Relaxed structures from a DFT study of Be on Ti's site in TiSi2 (Fddd)

They can include metastable forms and reference structures, such as a clean host or a free molecule. Learned potentials proposed many of the starting structures, and made any amorphous part.

A periodic cell (BeSi64Ti31), relaxed in PBEsol:
96
Lattice="0 8.1787 -8.4994 0 -8.1787 -8.4994 -9.5211 8.1787 0" pbc="T T T"
Si -1.191 -0.699 -14.876
Ti -1.191 2.047 -14.876
Si -3.578 3.382 -14.878
Si -5.956 4.801 -14.874
Ti -8.334 6.139 -14.871
Si -8.324 8.884 -14.876
Si -2.386 1.331 -12.753
Si -4.76 2.752 -12.756
Ti -7.158 4.073 -12.754
Ti -2.386 4.08 -12.756
Si -4.764 5.422 -12.753
Si -7.136 6.847 -12.751
Ti -9.515 8.18 -12.755
Si -7.142 9.513 -12.753
Si -9.515 10.93 -12.75
Si -2.38 -1.331 -12.75
Si -9.52 5.415 -12.748
Si -1.188 -4.813 -10.626
Ti -1.194 -2.045 -10.624
Si -3.571 -0.709 -10.632
Si -5.952 0.698 -10.626
Si -1.185 0.719 -10.629
Ti -8.34 2.045 -10.631
Ti -3.564 2.044 -10.621
Si -5.952 3.372 -10.626
Si -1.194 3.366 -10.626
Si -8.335 4.795 -10.623
Si -3.569 4.795 -10.629
Ti -5.952 6.131 -10.626
Ti -1.189 6.134 -10.628
Si -8.339 7.471 -10.623
Si -3.565 7.471 -10.629
Si -5.952 8.888 -10.626
Ti -8.343 10.215 -10.615
Si -8.337 12.963 -10.622
Si -2.389 -5.427 -8.501
Si -2.382 -2.766 -8.503
Si -4.761 -1.344 -8.502
Si -0.004 -1.329 -8.495
Ti -7.144 -0.007 -8.501
Ti -2.382 -0.021 -8.515
Si -9.518 1.331 -8.499
Si -4.763 1.331 -8.511
Si -0.053 1.338 -8.463
Si -2.356 2.739 -8.484
Si -7.143 2.752 -8.496
Ti -9.518 4.08 -8.496
Ti -4.746 4.072 -8.498
Ti -0.013 4.092 -8.492
Si -7.14 5.421 -8.499
Si -2.384 5.414 -8.504
Si -4.767 6.847 -8.5
Si -0.002 6.848 -8.502
Ti -7.164 8.197 -8.493
Ti -2.389 8.18 -8.497
Si -4.761 9.513 -8.499
Si -7.142 10.931 -8.511
Si -7.146 13.605 -8.499
Si -1.191 -3.365 -6.376
Ti -3.569 -2.053 -6.375
Si -5.943 -0.711 -6.375
Si -1.191 -0.74 -6.376
Si -3.583 0.678 -6.395
Ti -5.923 2.043 -6.376
Be -1.186 2.383 -6.381
Si -8.326 3.382 -6.374
Si -3.594 3.409 -6.364
Si -5.948 4.801 -6.378
Si -1.191 4.89 -6.376
Ti -8.334 6.126 -6.377
Ti -3.569 6.139 -6.38
Si -5.961 7.468 -6.377
Si -8.321 8.856 -6.357
Si -3.579 8.883 -6.376
Ti -5.98 10.222 -6.376
Si -8.308 11.588 -6.388
Si -2.378 -1.329 -4.257
Ti -4.74 0.019 -4.259
Si -2.329 1.339 -4.29
Si -0.028 2.739 -4.269
Ti -2.37 4.093 -4.26
Si -4.758 5.427 -4.254
Si -7.143 6.835 -4.25
Ti -4.76 8.172 -4.252
Si -0.001 -2.766 -4.249
Ti 0 -0.021 -4.238
Si -4.761 2.753 -4.242
Ti -7.142 4.091 -4.249
Si -7.14 9.51 -4.241
Si -1.198 0.719 -2.123
Ti -3.56 2.037 -2.138
Si -5.952 3.382 -2.126
Si -3.567 4.785 -2.129
Ti -5.952 6.128 -2.126
Si -8.333 7.469 -2.121
Ti -4.762 4.09 -0.003
